Relaxed point defects in Ga3AsS3 (Pmn21)

Each is one defect in a periodic cell, named by the atoms that it adds and removes. Nearby atoms may have rearranged, and its site needn't be the most stable one. Unless it was free, the lattice is the bulk crystal's, which may come from another functional.

Ga in place of one As atom (As7Ga25S24, charge -2), loosely relaxed in r2SCAN+rVV10:
56
Lattice="7.5431 6.4423 -6.2161 7.5431 -6.4423 -6.2161 -7.5431 6.4423 -6.2161" pbc="T T T"
S 7.542 5.317 -16.443
Ga 5.636 4.308 -15.679
Ga 9.448 4.309 -15.679
S 3.745 1.103 -13.296
S 11.337 1.103 -13.296
S 1.869 4.345 -13.269
S 5.619 4.28 -13.31
S 9.468 4.28 -13.31
S 3.76 7.564 -13.319
S 1.863 10.75 -13.279
Ga 5.687 2.116 -12.521
Ga 9.396 2.118 -12.521
Ga 1.824 2.177 -12.465
Ga 3.757 5.42 -12.457
Ga 1.862 8.561 -12.525
S 7.542 -1.078 -10.191
S 5.651 2.144 -10.176
S 9.435 2.145 -10.176
S -1.895 2.18 -10.166
S 1.892 2.179 -10.168
S -0.001 5.364 -10.199
S -1.909 8.555 -10.171
S 1.908 8.555 -10.171
As 3.752 -0.75 -10.081
As 11.332 -0.751 -10.079
S 7.542 5.377 -10.128
As 3.785 5.718 -10.079
Ga 5.59 -2.124 -9.397
Ga 9.494 -2.125 -9.397
Ga -1.962 4.328 -9.405
Ga 1.959 4.327 -9.401
Ga 5.59 4.323 -9.402
Ga 9.495 4.323 -9.4
Ga 7.543 1.096 -9.325
Ga 0 7.531 -9.339
Ga 0 1.145 -8.954
S 5.674 -2.098 -7.053
S 3.783 1.122 -7.104
S -1.901 4.333 -7.089
S 1.898 4.33 -7.085
S 5.677 4.308 -7.064
As 7.542 0.784 -6.959
As -0.001 7.207 -6.961
As 7.54 -5.642 -6.929
Ga -0.002 0.107 -6.686
Ga -1.529 2.029 -6.399
Ga 1.531 2.026 -6.398
Ga 5.681 2.119 -6.308
Ga 5.715 -4.266 -6.247
Ga 3.786 -1.021 -6.241
Ga -3.764 5.338 -6.233
Ga 3.761 5.339 -6.232
As 3.754 -0.722 -3.864
S -1.896 2.18 -3.926
S 1.896 2.179 -3.927
Ga -0.001 1.207 -3.065

S in place of one As atom (As19Ga60S61, charge +1), relaxed in r2SCAN+rVV10:
140
Lattice="15.0862 0 0 7.5431 -6.4423 -12.4323 7.5431 12.8847 -6.2161" pbc="T T T"
S 13.186 2.139 -16.377
S 16.984 2.136 -16.374
S 20.723 2.125 -16.379
S 24.532 2.118 -16.375
S 22.632 5.332 -16.405
S 15.088 5.363 -16.31
As 18.869 5.676 -16.283
As 26.39 5.674 -16.283
Ga 13.116 4.299 -15.589
Ga 17.058 4.298 -15.587
Ga 20.697 4.3 -15.613
Ga 24.565 4.294 -15.614
Ga 15.09 7.554 -15.623
Ga 15.082 1.091 -15.538
Ga 22.624 1.086 -15.539
Ga 22.631 7.532 -15.55
S 9.412 -2.139 -13.254
S 13.222 -2.134 -13.27
S 16.948 -2.133 -13.268
S 20.757 -2.141 -13.256
S 11.317 1.108 -13.293
S 18.85 1.11 -13.292
S 13.242 4.326 -13.254
S 16.926 4.327 -13.252
S 20.756 4.311 -13.269
S 24.496 4.309 -13.268
S 15.087 7.534 -13.279
S 18.823 7.516 -13.312
S 26.434 7.511 -13.312
As 15.082 0.75 -13.167
As 22.625 0.754 -13.167
As 22.629 7.191 -13.174
Ga 9.38 -4.318 -12.503
Ga 13.261 -4.31 -12.509
Ga 16.914 -4.31 -12.506
Ga 20.792 -4.321 -12.504
Ga 13.261 2.131 -12.499
Ga 16.905 2.132 -12.499
Ga 20.797 2.131 -12.502
Ga 24.457 2.128 -12.502
Ga 13.179 8.618 -12.491
Ga 16.993 8.62 -12.487
Ga 20.795 8.574 -12.507
Ga 24.467 8.572 -12.505
Ga 11.322 -1.096 -12.436
Ga 18.851 -1.095 -12.437
Ga 11.32 5.302 -12.413
Ga 18.848 5.308 -12.412
S 13.184 -4.315 -10.163
S 16.993 -4.316 -10.16
S 7.546 -1.091 -10.19
S 15.088 -1.105 -10.183
S 9.451 2.133 -10.159
S 13.182 2.124 -10.158
S 16.989 2.123 -10.157
S 20.723 2.133 -10.159
S 15.086 5.323 -10.217
S 22.629 5.333 -10.19
S 16.966 8.547 -10.19
S 9.45 8.565 -10.165
S 13.21 8.55 -10.194
S 20.725 8.57 -10.167
S 9.465 -4.31 -10.122
S 20.714 -4.311 -10.122
As 11.324 -0.753 -10.061
As 18.85 -0.755 -10.06
As 11.314 5.68 -10.053
As 18.858 5.68 -10.051
Ga 9.484 -2.107 -9.404
Ga 13.151 -2.139 -9.401
Ga 17.023 -2.14 -9.398
Ga 20.692 -2.107 -9.405
Ga 9.478 4.306 -9.386
Ga 13.142 4.296 -9.389
Ga 17.03 4.296 -9.391
Ga 20.694 4.305 -9.384
Ga 9.48 10.74 -9.392
Ga 13.156 10.749 -9.405
Ga 17.021 10.745 -9.4
Ga 20.697 10.745 -9.395
Ga 7.543 1.113 -9.321
Ga 15.085 1.092 -9.315
Ga 15.086 7.48 -9.317
Ga 22.629 7.529 -9.327
S 5.698 -2.127 -7.05
S 9.381 -2.127 -7.05
S 13.204 -2.14 -7.056
S 16.963 -2.141 -7.052
S 11.311 1.093 -7.072
S 18.859 1.093 -7.073
S 11.316 7.532 -7.078
S 18.856 7.532 -7.078
S 13.221 10.734 -7.066
S 16.947 10.731 -7.06
S 20.76 10.748 -7.05
As 7.542 0.76 -6.954
S 9.406 4.307 -7.044
S 13.219 4.299 -7.049
S 16.949 4.301 -7.049
S 20.763 4.306 -7.044
As 7.542 7.194 -6.954
S 9.41 10.746 -7.046
As 15.085 0.742 -6.944
As 15.085 7.18 -6.947
Ga 5.713 2.13 -6.281
Ga 9.373 2.132 -6.281
Ga 13.26 2.122 -6.279
Ga 16.912 2.124 -6.279
Ga 9.377 8.566 -6.288
Ga 13.252 8.562 -6.288
Ga 16.921 8.558 -6.284
Ga 20.797 8.569 -6.291
Ga 11.316 -1.091 -6.206
Ga 18.852 -1.091 -6.206
Ga 11.314 5.333 -6.207
Ga 18.855 5.334 -6.208
Ga 11.319 11.777 -6.224
Ga 18.851 11.774 -6.223
S 7.548 -1.109 -3.982
S 15.091 -1.107 -3.969
S 7.543 5.34 -3.973
S 15.087 5.33 -3.965
S 5.64 2.125 -3.941
S 9.45 2.127 -3.94
S 13.184 2.119 -3.933
S 16.992 2.122 -3.933
As 3.774 -0.771 -3.836
As 11.312 -0.77 -3.836
As 11.318 5.68 -3.837
As 18.857 5.68 -3.838
Ga 5.605 4.305 -3.181
Ga 9.482 4.308 -3.18
Ga 13.145 4.299 -3.174
Ga 17.029 4.303 -3.174
Ga 7.546 1.095 -3.108
Ga 15.089 1.088 -3.1
S 3.773 1.096 -0.855
S 11.313 1.094 -0.854
As 7.544 0.749 -0.737
As 15.086 0.748 -0.718

As in place of one S atom (As21Ga60S59, charge -1), relaxed in r2SCAN+rVV10:
140
Lattice="15.0862 0 0 7.5431 -6.4423 -12.4323 7.5431 12.8847 -6.2161" pbc="T T T"
S 13.166 2.113 -16.375
S 16.985 2.136 -16.372
S 20.737 2.11 -16.384
S 24.535 2.134 -16.383
S 15.055 5.323 -16.387
S 22.627 5.339 -16.401
As 18.867 5.671 -16.279
As 26.401 5.677 -16.272
Ga 13.146 4.296 -15.612
Ga 17 4.329 -15.627
Ga 20.686 4.287 -15.622
Ga 24.565 4.311 -15.616
Ga 22.63 7.546 -15.55
Ga 15.149 7.581 -15.556
Ga 15.079 1.096 -15.545
Ga 22.637 1.085 -15.546
S 9.412 -2.139 -13.299
S 13.204 -2.135 -13.269
S 16.95 -2.128 -13.264
S 20.756 -2.131 -13.274
S 11.306 1.105 -13.294
S 18.851 1.107 -13.294
S 13.208 4.31 -13.267
S 16.949 4.317 -13.273
S 20.753 4.314 -13.273
S 24.485 4.311 -13.269
S 26.385 7.547 -13.295
S 18.85 7.55 -13.268
As 15.076 0.767 -13.171
As 22.622 0.754 -13.171
As 15.058 7.21 -13.165
As 22.62 7.212 -13.175
Ga 13.231 -4.325 -12.525
Ga 16.927 -4.308 -12.502
Ga 20.824 -4.31 -12.483
Ga 13.24 2.135 -12.5
Ga 16.91 2.143 -12.509
Ga 20.795 2.138 -12.509
Ga 24.454 2.132 -12.504
Ga 13.247 8.576 -12.507
Ga 16.883 8.61 -12.52
Ga 20.786 8.582 -12.507
Ga 24.453 8.581 -12.507
Ga 9.394 -4.303 -12.421
Ga 11.287 -1.104 -12.416
Ga 18.86 -1.095 -12.433
Ga 11.305 5.35 -12.438
Ga 18.85 5.354 -12.434
S 13.199 -4.305 -10.176
S 17 -4.31 -10.158
S 20.709 -4.312 -10.152
S 7.539 -1.069 -10.185
S 15.084 -1.1 -10.189
S 9.432 2.142 -10.159
S 16.982 2.139 -10.164
S 13.182 2.151 -10.157
S 20.716 2.152 -10.166
S 15.088 5.354 -10.189
S 22.627 5.354 -10.186
S 9.443 8.582 -10.162
S 13.178 8.591 -10.156
S 16.989 8.59 -10.164
S 20.726 8.588 -10.159
As 9.708 -4.438 -10.053
As 18.857 -0.755 -10.064
As 11.303 -0.709 -10.052
As 11.311 5.69 -10.065
As 18.848 5.691 -10.061
Ga 9.486 -2.168 -9.404
Ga 13.114 -2.117 -9.416
Ga 17.027 -2.13 -9.404
Ga 20.702 -2.132 -9.42
Ga 9.479 4.316 -9.397
Ga 13.152 4.325 -9.401
Ga 17.02 4.315 -9.397
Ga 20.682 4.322 -9.401
Ga 9.483 10.76 -9.397
Ga 13.149 10.763 -9.392
Ga 17.033 10.76 -9.395
Ga 20.696 10.765 -9.388
Ga 7.525 1.096 -9.329
Ga 15.079 1.095 -9.333
Ga 15.088 7.557 -9.335
Ga 22.625 7.551 -9.324
S 5.668 -2.132 -7.066
S 13.208 -2.13 -7.062
S 16.949 -2.126 -7.059
S 11.312 1.11 -7.075
S 18.856 1.106 -7.08
S 9.409 4.315 -7.051
S 13.215 4.321 -7.057
S 16.951 4.312 -7.055
S 20.758 4.319 -7.058
S 11.309 7.547 -7.075
S 18.859 7.547 -7.083
S 9.416 10.76 -7.054
S 9.407 -2.084 -7.02
As 7.537 0.766 -6.955
As 15.08 0.766 -6.962
As 7.545 7.213 -6.953
As 15.088 7.209 -6.963
S 13.218 10.754 -7.049
S 16.959 10.762 -7.047
S 20.769 10.758 -7.044
Ga 5.712 2.141 -6.292
Ga 9.37 2.135 -6.288
Ga 13.252 2.142 -6.297
Ga 16.914 2.135 -6.292
Ga 9.375 8.589 -6.283
Ga 13.255 8.576 -6.294
Ga 16.919 8.583 -6.295
Ga 20.796 8.581 -6.285
Ga 11.313 -1.092 -6.205
Ga 18.861 -1.1 -6.226
Ga 18.856 5.349 -6.218
Ga 11.312 5.35 -6.214
Ga 11.32 11.825 -6.23
Ga 18.865 11.804 -6.215
S 7.546 -1.093 -3.969
S 15.089 -1.099 -3.981
S 13.178 2.143 -3.96
S 16.987 2.134 -3.959
S 7.544 5.337 -3.969
S 15.089 5.335 -3.978
As 3.772 -0.753 -3.855
S 5.644 2.139 -3.95
S 9.448 2.138 -3.945
As 18.858 5.685 -3.852
As 11.324 -0.746 -3.832
As 11.313 5.686 -3.843
Ga 5.597 4.312 -3.173
Ga 9.484 4.311 -3.174
Ga 13.147 4.311 -3.179
Ga 17.033 4.307 -3.18
Ga 7.545 1.101 -3.105
Ga 15.079 1.105 -3.108
S 3.784 1.089 -0.937
S 11.324 1.113 -0.859
As 15.105 0.783 -0.757
As 7.549 0.77 -0.737
